Relaxed surfaces of HfC2Ti2 (P-3m1)

Miller indices refer to the conventional cell with roughly a = 3.1 Å, c = 7.5 Å. A slab's termination, or an adsorbate's site, needn't be the most stable one. Unless it was free, the lattice is the bulk crystal's, which may come from another functional.

A (0001) slab (4 C, 2 Hf and 4 Ti atoms), relaxed in r2SCAN:
10
Lattice="3.1768 0 0 -1.5884 2.7512 0 0 0 27.391" pbc="T T F"
Ti 0 1.834 7.533
C 1.588 0.917 8.49
Hf 0 0 9.958
C 0 1.834 11.366
Ti 1.588 0.917 12.389
Ti 0 1.834 15.002
C 1.588 0.917 16.025
Hf 0 0 17.433
C 0 1.834 18.901
Ti 1.588 0.917 19.858

A (01-13) slab (12 C, 6 Hf and 12 Ti atoms), relaxed in r2SCAN:
30
Lattice="3.1768 0 0 -1.5884 11.152 0 0 0 25.4039" pbc="T T F"
Ti 0 2.947 7.544
C 1.588 1.655 7.619
Hf 1.588 11.149 8.13
C 0 9.532 8.419
Ti 1.588 8.288 8.907
Ti 1.588 5.082 9.38
C 0 3.705 9.47
Hf 1.588 2.036 9.94
C 0 0.423 10.315
Ti 0 10.184 10.514
Ti 0 7.078 11.202
C 1.588 5.701 11.346
Hf 0 4.066 11.781
C 1.588 2.431 12.21
Ti 0 1.058 12.335
Ti 1.588 9.122 13.069
C 0 7.749 13.194
Hf 1.588 6.115 13.623
C 0 4.48 14.058
Ti 1.588 3.102 14.202
Ti 0 11.149 14.889
C 1.588 9.758 15.089
Hf 0 8.145 15.463
C 1.588 6.476 15.933
Ti 0 5.099 16.023
Ti 0 1.892 16.497
C 1.588 0.648 16.985
Hf 1.588 10.183 17.274
C 0 8.525 17.785
Ti 1.588 7.234 17.859
